Relaxed structures from a DFT study of a vacancy of Li at the 180° domain wall on (11-20) in R3c LiNbO3

They can include metastable forms and reference structures, such as a clean host or a free molecule. Learned potentials proposed many of the starting structures, and made any amorphous part.

The defect with the wall at one place (Li43Nb44O132, charge -1), relaxed in r2SCAN+rVV10:
219
Lattice="9.2254 2.9541 0 -9.2254 5.9081 0 4.6119 1.4767 28.1051" pbc="T T T"
O -1.595 2.266 0.3
O 3.024 4.901 0.335
O -6.207 5.222 0.299
O -1.583 7.854 0.342
O 3.125 2.052 0.624
O -1.488 5.005 0.624
Nb 4.068 3.554 1.235
Nb -0.533 6.497 1.239
Nb -2.823 3.511 1.306
Li 0.175 3.571 1.33
Li 7.026 3.578 1.292
Nb -7.442 6.468 1.299
Li -4.444 6.53 1.333
Li 2.419 6.532 1.287
O 5.444 4.991 1.966
O 0.834 7.946 1.967
O 5.431 2.277 2.212
O 0.818 5.229 2.212
O 0.861 1.936 2.271
O -3.751 4.889 2.272
O -1.44 3.398 2.828
O -6.053 6.353 2.826
O 3.159 3.758 2.923
O -1.453 6.713 2.925
O 7.765 3.514 3.159
O 3.152 6.468 3.157
Nb -0.538 2.036 3.828
Nb 6.368 2.039 3.831
Li 2.469 2.078 3.81
Nb -5.154 4.993 3.824
Li -2.144 5.034 3.812
Nb 1.758 4.995 3.837
Li 4.74 4.982 3.846
Li 0.126 7.938 3.846
O 0.856 3.498 4.51
O -3.758 6.451 4.51
O 0.857 0.78 4.741
O -3.757 3.732 4.74
O 5.499 3.401 4.832
O 0.885 6.355 4.831
O 3.192 4.878 5.383
O -1.421 7.832 5.385
O -1.45 2.257 5.475
O -6.063 5.21 5.473
O 3.163 2.02 5.705
O -1.451 4.974 5.705
Nb -2.849 3.518 6.39
Nb 4.065 3.517 6.378
Li 7.044 3.508 6.368
Li 0.159 3.556 6.404
Nb -7.458 6.47 6.394
Li -4.452 6.508 6.406
Nb -0.551 6.473 6.378
Li 2.433 6.462 6.369
O 5.459 4.991 7.057
O 0.846 7.944 7.056
O 5.466 2.281 7.291
O 0.853 5.234 7.291
O 0.865 1.922 7.387
O -3.748 4.876 7.388
O -1.446 3.413 7.943
O -6.059 6.366 7.942
O 3.127 3.753 8.003
O -1.488 6.706 8.004
O 7.752 3.514 8.248
O 3.138 6.467 8.249
Nb -0.523 2.036 8.914
Li 2.479 2.094 8.883
Nb -5.135 4.986 8.921
Li -2.138 5.048 8.884
Li 4.727 5.056 8.924
Li 0.112 8.009 8.924
Nb 6.382 2.069 8.976
Nb 1.77 5.021 8.972
O 0.819 3.528 9.589
O -3.796 6.484 9.591
O 5.335 3.423 9.877
O 9.937 3.743 9.912
O 0.723 6.376 9.875
O 5.319 6.701 9.914
O 3.058 4.864 10.502
O 7.652 5.182 10.543
O -1.554 7.821 10.5
O 3.037 8.136 10.545
O 2.95 2.119 10.829
O -1.667 5.077 10.829
Li 8.266 3.547 11.51
Nb -2.603 3.585 11.476
Li 1.298 3.552 11.541
Nb 4.293 3.602 11.525
Nb -7.224 6.542 11.47
Li -3.313 6.502 11.544
Li 3.658 6.501 11.51
Nb -0.316 6.555 11.523
O 5.244 5.09 12.169
O 0.63 8.044 12.17
O 0.643 1.896 12.405
O -3.971 4.846 12.418
O 5.224 2.232 12.466
O 0.612 5.186 12.461
O 2.907 3.721 13.029
O -1.705 6.68 13.028
O -1.697 3.377 13.133
O -6.307 6.319 13.136
O 7.541 3.618 13.375
O 2.932 6.569 13.375
Nb 6.624 2.133 14.047
Li -0.992 5.044 14.036
Li 3.592 2.084 14.058
Nb 2.017 5.082 14.053
Li 5.958 5.08 14.059
Nb 8.962 5.059 14.063
Li 1.35 8.041 14.063
Nb 4.333 8.021 14.06
O 0.619 3.628 14.711
O -4.001 6.579 14.71
O 5.219 3.381 14.942
O 0.613 6.334 14.925
O 9.855 3.74 15.02
O 5.221 6.679 15.047
O 7.535 5.183 15.61
O 2.926 8.141 15.625
O 2.928 4.862 15.674
O -1.706 7.803 15.678
O -1.682 5.09 15.928
O 2.914 2.136 15.953
Li 1.358 3.551 16.616
Nb 4.334 3.558 16.62
Li 8.278 3.566 16.599
Li -3.262 6.523 16.597
Nb -0.257 6.535 16.607
Li 3.686 6.519 16.581
Nb 6.665 6.53 16.61
Nb 2.056 9.458 16.673
O 5.238 5.086 17.25
O 0.6 8.075 17.163
O 9.858 4.843 17.514
O 5.265 7.814 17.518
O 5.251 2.24 17.59
O 0.642 5.201 17.578
O 2.926 3.729 18.161
O -1.669 6.662 18.16
O 7.548 6.332 18.255
O 3.012 9.335 18.257
O 7.541 3.617 18.499
O 3.012 6.553 18.464
Nb 2.058 5.119 19.146
Li 3.666 2.128 19.169
Li -0.942 5.034 19.171
Li 5.96 5.044 19.154
Nb 8.984 5.041 19.173
Nb -2.543 7.996 19.161
Nb 4.354 8.007 19.161
O 0.637 3.602 19.803
O -3.955 6.567 19.822
O 5.239 3.372 20.065
O 0.605 6.24 20.091
O 9.831 3.765 20.237
O 5.256 6.668 20.155
O 7.537 5.188 20.736
O 2.94 4.86 20.797
O -1.668 7.815 20.816
O 3.016 8.125 20.777
O 2.934 2.129 21.058
O -1.696 5.094 21.068
Li 1.352 3.564 21.703
Nb 4.345 3.569 21.71
Li 8.283 3.576 21.719
Li -3.261 6.519 21.723
Nb -0.255 6.529 21.705
Li 3.681 6.501 21.728
Nb 6.655 6.521 21.711
Nb 2.048 9.434 21.653
O 5.228 5.092 22.382
O 0.637 8.042 22.385
O 5.236 7.804 22.648
O 5.224 2.232 22.705
O 9.865 4.866 22.669
O 0.603 5.18 22.724
O 2.914 3.723 23.271
O -1.701 6.676 23.279
O 7.536 6.336 23.385
O 2.915 9.284 23.374
O 7.541 3.624 23.608
O 2.926 6.57 23.61
Li 3.631 2.119 24.256
Li 5.923 5.047 24.284
Li -0.961 5.081 24.265
Nb 2.026 5.064 24.261
Nb 8.95 5.082 24.267
Nb -2.577 8.021 24.265
Li 1.314 8.01 24.279
Nb 4.308 8.055 24.259
O -3.99 6.574 24.945
O 0.625 3.617 24.961
O 5.228 3.369 25.183
O 0.619 6.327 25.189
O 9.824 3.719 25.301
O 5.209 6.686 25.292
O 2.951 4.842 25.903
O 7.522 5.186 25.857
O -1.66 7.801 25.904
O 2.915 8.141 25.853
O 12.163 5.087 26.151
O 7.551 8.047 26.15
Li 1.351 3.545 26.816
Nb 4.311 3.584 26.848
Li 8.22 3.55 26.775
Nb 11.214 3.6 26.802
Li -3.26 6.5 26.811
Li 3.605 6.504 26.771
Nb 6.594 6.556 26.78
Nb -0.296 6.534 26.856
O 5.25 5.076 27.489
O 0.644 8.027 27.495
O 5.347 2.228 27.774
O 9.978 4.866 27.822
O 0.736 5.18 27.777
O 5.362 7.823 27.821

The defect with the wall at one place (Li43Nb44O132, charge -1), relaxed in r2SCAN+rVV10:
219
Lattice="9.2254 2.9541 0 -9.2254 5.9081 0 4.6119 1.4767 28.1051" pbc="T T T"
O -1.559 2.255 0.287
O 3.076 4.891 0.327
O -6.174 5.206 0.284
O -1.536 7.845 0.328
O 3.163 2.041 0.613
O -1.453 4.998 0.613
Nb -2.797 3.515 1.31
Nb 4.104 3.528 1.261
Li 0.197 3.565 1.325
Li 7.068 3.57 1.293
Nb -7.412 6.469 1.309
Li -4.413 6.523 1.329
Nb -0.503 6.482 1.253
Li 2.459 6.523 1.292
O 5.48 4.982 1.956
O 0.868 7.935 1.956
O 0.887 1.931 2.247
O 5.469 2.271 2.202
O 0.855 5.222 2.189
O -3.726 4.886 2.251
O -1.409 3.397 2.813
O -6.022 6.346 2.813
O 3.194 3.743 2.917
O -1.422 6.706 2.92
O 7.791 3.503 3.158
O 3.181 6.455 3.159
Nb -0.518 2.034 3.837
Li 2.49 2.074 3.821
Nb 6.392 2.05 3.846
Nb -5.126 4.984 3.833
Li -2.093 5.031 3.841
Nb 1.762 5.011 3.846
Li 4.766 4.991 3.844
Li 0.149 7.937 3.849
O 0.879 3.49 4.496
O -3.727 6.449 4.495
O 0.884 0.783 4.711
O -3.722 3.737 4.726
O 5.502 3.393 4.83
O 0.87 6.331 4.804
O 3.189 4.889 5.393
O -1.426 7.839 5.408
O -1.43 2.256 5.458
O -6.022 5.222 5.463
O 3.18 2.027 5.712
O -1.417 4.981 5.737
Nb 1.755 0.582 6.393
Nb 4.058 3.54 6.394
Nb -2.836 3.56 6.404
Li 0.142 3.566 6.397
Li 7.04 3.553 6.365
Li -4.465 6.504 6.383
Li 2.448 6.503 6.381
Nb -0.556 6.52 6.456
O 0.898 7.904 6.947
O 5.485 4.986 7.033
O 5.459 2.257 7.3
O 0.865 5.227 7.298
O 0.855 1.917 7.362
O -3.755 4.877 7.372
O -1.429 3.389 7.948
O -6.058 6.365 7.945
O 3.176 3.739 8.039
O -1.515 6.645 8.039
O 7.712 3.519 8.249
O 3.182 6.455 8.282
Nb -0.56 2 8.931
Nb 6.369 2.064 8.944
Nb -5.183 5.028 8.945
Li 4.765 5.026 8.936
Li 2.442 2.082 8.956
Li -2.162 4.992 8.956
Nb 1.74 5.03 8.957
O 0.861 3.515 9.587
O -3.772 6.458 9.604
O 5.484 6.698 9.849
O 5.467 3.404 9.938
O 10.119 3.831 9.874
O 0.892 6.306 10.019
O 3.185 4.883 10.52
O 7.784 5.21 10.582
O -1.518 7.853 10.559
O 3.167 8.163 10.6
O -1.435 4.986 10.841
O 3.195 2.022 10.853
Nb -0.552 6.545 11.439
Nb 4.07 3.55 11.495
Nb 10.979 3.542 11.488
Li 0.144 3.554 11.486
Li 7.047 3.569 11.513
Li -4.465 6.506 11.506
Li 2.439 6.494 11.502
Nb 6.379 6.501 11.493
O 5.496 4.978 12.166
O 0.861 7.937 12.167
O 5.487 2.264 12.431
O 0.895 1.936 12.507
O -3.726 4.885 12.489
O 0.86 5.205 12.452
O -1.417 3.394 13.055
O -6.026 6.349 13.065
O 3.188 3.735 13.168
O -1.417 6.693 13.157
O 7.797 3.501 13.391
O 3.182 6.448 13.39
Li 2.465 2.036 14.048
Li -2.131 4.997 14.038
Nb 1.774 4.987 14.049
Nb 8.698 5.006 14.043
Nb -2.813 7.926 14.045
Nb 4.076 7.957 14.046
Li 4.803 5.021 14.068
Li 0.185 7.968 14.064
O 0.872 3.5 14.744
O -3.738 6.452 14.729
O 10.103 3.744 14.973
O 5.495 6.703 14.967
O 5.514 3.385 15.075
O 0.9 6.353 15.084
O 3.202 4.884 15.639
O -1.417 7.837 15.636
O 7.772 5.228 15.686
O 3.158 8.177 15.688
O 3.173 2.023 15.932
O -1.439 4.983 15.934
Nb 4.125 3.514 16.568
Nb 11.023 3.531 16.636
Li 0.149 3.57 16.599
Li 7.116 3.566 16.555
Li -4.462 6.526 16.595
Nb -0.49 6.47 16.583
Li 2.506 6.518 16.559
Nb 6.413 6.484 16.631
O 5.472 4.996 17.272
O 0.854 7.952 17.279
O 5.361 2.25 17.604
O 9.99 4.891 17.56
O 0.746 5.205 17.605
O 5.378 7.844 17.557
O 3.085 3.695 18.225
O 7.706 6.329 18.188
O -1.531 6.648 18.23
O 3.093 9.281 18.188
O 7.598 3.589 18.513
O 2.986 6.542 18.513
Nb 2.04 5.043 19.127
Nb -2.579 8.003 19.128
Li 3.693 2.061 19.177
Li -0.916 5.014 19.181
Li 5.941 5.022 19.219
Nb 8.939 5.08 19.188
Li 1.33 7.974 19.222
Nb 4.328 8.033 19.185
O 0.666 3.603 19.854
O -3.948 6.556 19.854
O 5.293 3.365 20.101
O 0.68 6.317 20.101
O 9.862 3.705 20.16
O 5.25 6.658 20.16
O 7.551 5.195 20.716
O 2.939 8.149 20.715
O 2.952 4.836 20.812
O -1.662 7.79 20.813
O 2.959 2.126 21.047
O -1.654 5.08 21.047
Li 1.371 3.609 21.735
Nb 4.354 3.599 21.726
Li 8.257 3.561 21.699
Li 3.645 6.516 21.7
Li -3.241 6.563 21.735
Nb -0.258 6.554 21.723
Nb 6.652 6.555 21.714
Nb 2.041 9.507 21.713
O 5.255 5.097 22.399
O 0.643 8.051 22.398
O 9.868 4.861 22.629
O 5.254 7.814 22.63
O 5.225 2.239 22.721
O 0.612 5.193 22.721
O 2.919 3.716 23.273
O -1.694 6.67 23.273
O 7.561 6.337 23.363
O 2.948 9.292 23.362
O 7.562 3.619 23.594
O 2.948 6.574 23.595
Li 3.679 2.131 24.258
Li 5.952 5.04 24.293
Li -0.934 5.085 24.258
Nb 2.046 5.076 24.268
Nb 8.96 5.075 24.278
Nb -2.565 8.029 24.268
Li 1.339 7.993 24.295
Nb 4.346 8.03 24.281
O 0.651 3.603 24.945
O -3.961 6.558 24.945
O 5.258 3.361 25.181
O 0.645 6.314 25.181
O 9.858 3.718 25.278
O 5.245 6.672 25.277
O 7.556 5.182 25.832
O 2.943 8.137 25.832
O 2.985 4.841 25.893
O -1.627 7.796 25.893
O 12.197 5.082 26.139
O 7.584 8.035 26.138
Li 1.383 3.537 26.814
Li 8.251 3.547 26.774
Nb 11.247 3.606 26.809
Li -3.228 6.491 26.813
Li 3.635 6.5 26.773
Nb 6.637 6.557 26.808
Nb 4.342 3.571 26.862
Nb -0.271 6.526 26.865
O 5.292 5.066 27.479
O 0.68 8.019 27.481
O 5.385 2.217 27.766
O 10.016 4.849 27.806
O 0.773 5.171 27.767
O 5.399 7.805 27.802

The defect with the wall at one place (Li43Nb44O132, charge -1), relaxed in r2SCAN+rVV10:
219
Lattice="9.2254 2.9541 0 -9.2254 5.9081 0 4.6119 1.4767 28.1051" pbc="T T T"
O -1.579 2.249 0.287
O 3.052 4.886 0.332
O -6.193 5.201 0.287
O -1.562 7.84 0.331
O 3.147 2.037 0.618
O -1.467 4.991 0.616
Nb -2.812 3.509 1.307
Nb 4.092 3.527 1.252
Li 0.191 3.564 1.334
Li 7.049 3.565 1.293
Nb -7.415 6.459 1.321
Li -4.422 6.516 1.338
Nb -0.522 6.481 1.251
Li 2.438 6.516 1.296
O 5.462 4.981 1.959
O 0.849 7.932 1.959
O 5.454 2.27 2.204
O 0.841 5.223 2.203
O 0.878 1.926 2.259
O -3.735 4.88 2.26
O -1.423 3.387 2.815
O -6.032 6.334 2.817
O 3.17 3.741 2.916
O -1.443 6.695 2.916
O 7.783 3.501 3.149
O 3.173 6.452 3.156
Nb -0.532 2.026 3.834
Li 2.483 2.062 3.813
Nb -5.131 4.967 3.847
Li -2.135 5.013 3.821
Nb 1.768 4.993 3.846
Nb -2.843 7.948 3.845
Li 0.139 7.937 3.847
Li 4.759 4.987 3.853
O 0.861 3.492 4.503
O -3.75 6.451 4.504
O 0.871 0.776 4.726
O -3.737 3.74 4.74
O 5.504 3.397 4.823
O 0.893 6.352 4.818
O 3.198 4.87 5.378
O -1.412 7.829 5.373
O -1.453 2.242 5.46
O -6.059 5.203 5.468
O 3.172 2.012 5.697
O -1.44 4.971 5.699
Nb 1.766 0.574 6.395
Nb -2.832 3.518 6.427
Nb 4.067 3.508 6.388
Li 7.051 3.499 6.372
Li 0.156 3.562 6.41
Li -4.448 6.509 6.406
Nb -0.547 6.466 6.388
Li 2.438 6.46 6.375
O 0.847 7.949 7.047
O 5.454 4.989 7.054
O 5.467 2.279 7.282
O 0.864 5.241 7.277
O 0.858 1.932 7.36
O -3.752 4.877 7.386
O -1.444 3.411 7.924
O -6.064 6.366 7.939
O 3.119 3.739 7.999
O -1.488 6.704 7.996
O 7.747 3.507 8.247
O 3.147 6.468 8.249
Nb -0.5 2.009 8.936
Li 2.467 2.073 8.925
Nb -5.141 4.997 8.93
Li -2.127 5.048 8.889
Li 4.726 5.061 8.939
Li 0.126 8.018 8.917
Nb 6.374 2.085 8.984
Nb 1.774 5.023 8.973
O 0.81 3.541 9.584
O -3.796 6.482 9.582
O 5.321 3.415 9.874
O 9.957 3.779 9.873
O 0.718 6.374 9.854
O 5.321 6.705 9.922
O 3.061 4.868 10.492
O 7.653 5.178 10.542
O -1.573 7.812 10.502
O 3.042 8.144 10.553
O 2.936 2.124 10.85
O -1.652 5.07 10.827
Li 1.311 3.535 11.547
Li 8.272 3.539 11.517
Nb -2.599 3.585 11.477
Nb 4.272 3.59 11.544
Li -3.302 6.505 11.532
Li 3.693 6.494 11.487
Nb -0.301 6.56 11.515
Nb -7.204 6.52 11.555
O 0.629 8.068 12.065
O 5.253 5.083 12.153
O 0.651 1.877 12.418
O -3.94 4.851 12.426
O 5.246 2.241 12.477
O 0.639 5.198 12.462
O 2.915 3.738 13.037
O -1.678 6.67 13.035
O -1.685 3.363 13.14
O -6.218 6.375 13.134
O 3.011 6.553 13.345
O 7.549 3.61 13.383
Li -0.974 5.026 14.046
Li 5.966 5.076 14.04
Nb 2.022 5.155 14.04
Nb -2.571 8.02 14.044
Li 3.647 2.122 14.052
Nb 8.964 5.06 14.071
Nb 4.339 8.018 14.06
O 0.631 3.612 14.693
O -3.967 6.572 14.713
O 5.237 3.383 14.947
O 0.598 6.257 14.97
O 5.242 6.674 15.047
O 9.812 3.779 15.131
O 7.523 5.186 15.622
O 2.926 4.86 15.675
O -1.688 7.812 15.698
O 3 8.123 15.658
O 2.933 2.133 15.939
O -1.698 5.096 15.95
Nb 2.043 9.443 16.544
Li 1.344 3.573 16.586
Nb 4.338 3.574 16.596
Li 8.271 3.577 16.599
Li -3.271 6.53 16.605
Nb -0.268 6.535 16.598
Li 3.671 6.505 16.613
Nb 6.649 6.528 16.602
O 5.213 5.1 17.266
O 0.62 8.049 17.267
O 9.865 4.88 17.549
O 5.234 7.817 17.524
O 5.221 2.244 17.59
O 0.6 5.193 17.606
O 2.913 3.723 18.163
O -1.702 6.674 18.172
O 7.523 6.334 18.267
O 2.899 9.281 18.252
O 7.534 3.626 18.498
O 2.919 6.572 18.5
Li 3.61 2.091 19.142
Li -0.98 5.055 19.157
Nb 2.029 5.056 19.155
Li 5.937 5.07 19.164
Nb 8.964 5.065 19.155
Nb -2.577 8.016 19.158
Li 1.333 8.032 19.153
Nb 4.327 8.03 19.151
O 0.604 3.635 19.842
O -4.012 6.59 19.824
O 5.219 3.396 20.065
O 0.608 6.353 20.07
O 9.822 3.72 20.173
O 5.207 6.688 20.164
O 7.512 5.197 20.742
O 2.906 8.152 20.738
O 2.915 4.866 20.807
O -1.698 7.824 20.809
O 2.909 2.146 21.052
O -1.705 5.105 21.053
Li 1.332 3.582 21.727
Nb 4.336 3.584 21.715
Li 8.253 3.585 21.711
Li -3.281 6.534 21.722
Nb -0.273 6.537 21.719
Li 3.642 6.536 21.707
Nb 6.64 6.537 21.712
Nb 2.028 9.49 21.718
O 5.217 5.101 22.388
O 0.609 8.053 22.395
O 9.831 4.862 22.639
O 5.216 7.819 22.638
O 5.21 2.239 22.703
O 0.597 5.191 22.704
O 2.9 3.724 23.268
O -1.713 6.679 23.269
O 7.532 6.347 23.375
O 2.921 9.302 23.378
O 7.53 3.626 23.602
O 2.919 6.58 23.602
Li 3.65 2.135 24.264
Li 5.919 5.039 24.287
Li -0.964 5.087 24.262
Nb 2.033 5.072 24.275
Nb 8.936 5.08 24.279
Nb -2.584 8.027 24.271
Li 1.309 7.992 24.29
Nb 4.326 8.031 24.28
O 0.631 3.609 24.945
O -3.982 6.563 24.947
O 5.229 3.358 25.178
O 0.617 6.312 25.178
O 9.835 3.72 25.284
O 5.223 6.673 25.284
O 7.533 5.178 25.842
O 2.92 8.132 25.842
O 2.966 4.84 25.895
O -1.647 7.795 25.894
O 12.176 5.081 26.145
O 7.562 8.035 26.143
Li 1.37 3.535 26.813
Li 8.232 3.543 26.776
Nb 11.227 3.599 26.804
Li -3.246 6.49 26.817
Li 3.622 6.493 26.775
Nb 6.615 6.553 26.806
Nb 4.331 3.561 26.869
Nb -0.289 6.522 26.863
O 5.27 5.063 27.483
O 0.657 8.017 27.484
O 5.374 2.217 27.772
O 9.993 4.851 27.809
O 0.756 5.17 27.767
O 5.38 7.804 27.809

The defect with the wall at one place (Li43Nb44O132, charge -1), relaxed in r2SCAN+rVV10:
219
Lattice="9.2254 2.9541 0 -9.2254 5.9081 0 4.6119 1.4767 28.1051" pbc="T T T"
O -1.581 2.252 0.287
O 3.043 4.889 0.334
O -6.194 5.205 0.287
O -1.569 7.843 0.334
O 3.147 2.041 0.62
O -1.466 4.995 0.62
Nb 4.087 3.538 1.246
Nb -0.526 6.492 1.244
Nb -2.807 3.509 1.312
Li 0.188 3.567 1.334
Li 7.045 3.569 1.294
Nb -7.417 6.462 1.315
Li -4.425 6.521 1.335
Li 2.434 6.522 1.295
O 5.465 4.98 1.959
O 0.852 7.933 1.96
O 5.451 2.269 2.21
O 0.838 5.223 2.209
O 0.883 1.929 2.256
O -3.729 4.883 2.257
O -1.417 3.382 2.815
O -6.029 6.334 2.816
O 3.182 3.744 2.925
O -1.432 6.698 2.925
O 7.787 3.494 3.156
O 3.176 6.447 3.158
Nb -0.518 2.019 3.834
Li 2.497 2.062 3.822
Nb -5.128 4.97 3.838
Li -2.116 5.015 3.826
Nb 1.768 4.991 3.838
Li 4.768 4.977 3.848
Nb -2.842 7.944 3.837
Li 0.154 7.929 3.848
O 0.877 3.485 4.502
O -3.735 6.44 4.502
O 0.886 0.765 4.724
O -3.725 3.721 4.73
O 5.513 3.386 4.836
O 0.9 6.341 4.833
O 3.203 4.868 5.399
O -1.41 7.823 5.399
O -1.427 2.237 5.459
O -6.038 5.193 5.46
O 3.196 2.009 5.709
O -1.417 4.963 5.712
Nb 1.775 0.576 6.402
Nb -2.831 3.525 6.409
Li 0.151 3.53 6.406
Nb 4.076 3.521 6.39
Li 7.077 3.519 6.386
Li -4.455 6.487 6.403
Nb -0.541 6.477 6.397
Li 2.459 6.479 6.379
O 5.493 4.967 7.056
O 0.882 7.921 7.053
O 5.497 2.252 7.297
O 0.887 5.203 7.288
O 0.892 1.918 7.357
O -3.717 4.875 7.361
O -1.406 3.371 7.922
O -6.02 6.332 7.92
O 3.178 3.707 8.036
O -1.434 6.665 8.038
O 7.804 3.473 8.272
O 3.188 6.436 8.262
Nb -5.142 4.98 8.949
Li -2.146 4.969 8.941
Nb 1.775 4.989 8.942
Nb -0.526 2.016 8.968
Li 2.46 2.006 8.957
Nb 6.375 2.052 8.96
Li 4.796 5.028 8.976
Li 0.187 7.993 8.965
O 0.854 3.508 9.605
O -3.757 6.459 9.606
O 10.111 3.776 9.843
O 5.491 6.715 9.838
O 5.485 3.393 9.946
O 0.862 6.336 9.921
O 3.176 4.89 10.5
O -1.446 7.833 10.515
O 7.75 5.217 10.562
O 3.142 8.176 10.554
O 3.164 2.036 10.812
O -1.444 4.973 10.809
Li 2.467 6.526 11.438
Nb 4.06 3.525 11.509
Li 0.137 3.579 11.482
Li 7.049 3.576 11.457
Li -4.487 6.549 11.486
Nb -0.512 6.472 11.476
Nb 6.395 6.514 11.551
Nb 1.788 9.422 11.575
O 5.45 5.002 12.135
O 0.849 7.92 12.057
O 0.731 1.925 12.439
O -3.867 4.904 12.434
O 5.355 2.275 12.48
O 0.747 5.214 12.463
O -6.105 6.364 13.035
O -1.555 3.383 13.068
O 3.039 3.704 13.115
O -1.551 6.633 13.112
O 3.041 6.518 13.347
O 7.573 3.589 13.402
Nb 1.993 5.142 14.024
Nb -2.591 7.995 14.008
Li 3.672 2.081 14.074
Li -0.953 4.994 14.083
Li 5.931 5.026 14.093
Nb 8.937 5.064 14.083
Nb 4.274 8.031 14.08
O 0.644 3.6 14.708
O -3.965 6.561 14.716
O 5.273 3.363 14.983
O 0.643 6.253 15.003
O 5.248 6.672 15.03
O 9.816 3.771 15.129
O 7.519 5.197 15.597
O 2.992 8.13 15.641
O 2.93 4.834 15.691
O -1.691 7.788 15.709
O 2.946 2.118 15.94
O -1.681 5.088 15.949
Li 1.343 3.608 16.591
Nb 4.329 3.595 16.594
Li 8.234 3.565 16.582
Li 3.645 6.491 16.606
Nb 6.631 6.548 16.591
Li -3.272 6.564 16.6
Nb -0.282 6.564 16.597
Nb 2.023 9.466 16.553
O 5.213 5.109 17.271
O 0.617 8.059 17.282
O 9.872 4.887 17.544
O 5.235 7.827 17.516
O 5.206 2.252 17.613
O 0.586 5.208 17.624
O 2.903 3.718 18.174
O -1.71 6.671 18.182
O 2.896 9.279 18.25
O 7.518 6.328 18.253
O 7.535 3.625 18.495
O 2.921 6.574 18.498
Li 3.617 2.094 19.135
Li -0.979 5.055 19.145
Nb 2.018 5.059 19.146
Nb -2.587 8.019 19.15
Nb 4.324 8.034 19.148
Li 5.936 5.076 19.159
Nb 8.955 5.07 19.15
Li 1.331 8.035 19.157
O 0.592 3.636 19.843
O -4.021 6.589 19.83
O 5.219 3.406 20.071
O 0.609 6.364 20.077
O 9.818 3.728 20.171
O 5.205 6.692 20.16
O 7.509 5.201 20.738
O 2.902 8.155 20.736
O 2.901 4.867 20.809
O -1.711 7.825 20.812
O 2.907 2.147 21.052
O -1.706 5.106 21.052
Li 1.327 3.595 21.723
Nb 4.328 3.594 21.711
Li 8.242 3.584 21.706
Li -3.285 6.548 21.721
Nb -0.283 6.547 21.715
Li 3.63 6.535 21.703
Nb 6.635 6.54 21.707
Nb 2.022 9.494 21.713
O 5.209 5.111 22.388
O 0.6 8.063 22.394
O 9.829 4.871 22.639
O 5.214 7.827 22.638
O 5.201 2.249 22.707
O 0.589 5.201 22.709
O 2.891 3.728 23.271
O -1.723 6.682 23.271
O 7.526 6.35 23.375
O 2.914 9.304 23.377
O 7.527 3.632 23.603
O 2.915 6.585 23.603
Li 3.646 2.141 24.259
Li 5.912 5.044 24.281
Li -0.968 5.093 24.259
Nb 2.026 5.077 24.271
Nb 8.93 5.088 24.273
Nb -2.589 8.032 24.27
Li 1.3 7.998 24.285
Nb 4.319 8.04 24.273
O 0.623 3.615 24.948
O -3.99 6.569 24.948
O 5.225 3.366 25.179
O 0.613 6.32 25.179
O 9.83 3.727 25.286
O 5.218 6.68 25.285
O 7.529 5.182 25.846
O 2.916 8.136 25.846
O 2.959 4.843 25.895
O -1.653 7.798 25.894
O 12.172 5.084 26.145
O 7.558 8.038 26.145
Li 1.367 3.542 26.813
Li 8.225 3.542 26.773
Nb 11.219 3.602 26.797
Li -3.247 6.496 26.813
Li 3.612 6.496 26.773
Nb 6.607 6.556 26.797
Nb 4.326 3.568 26.865
Nb -0.289 6.524 26.863
O 5.265 5.069 27.484
O 0.652 8.023 27.484
O 5.37 2.222 27.772
O 9.991 4.857 27.815
O 0.756 5.176 27.771
O 5.378 7.811 27.814
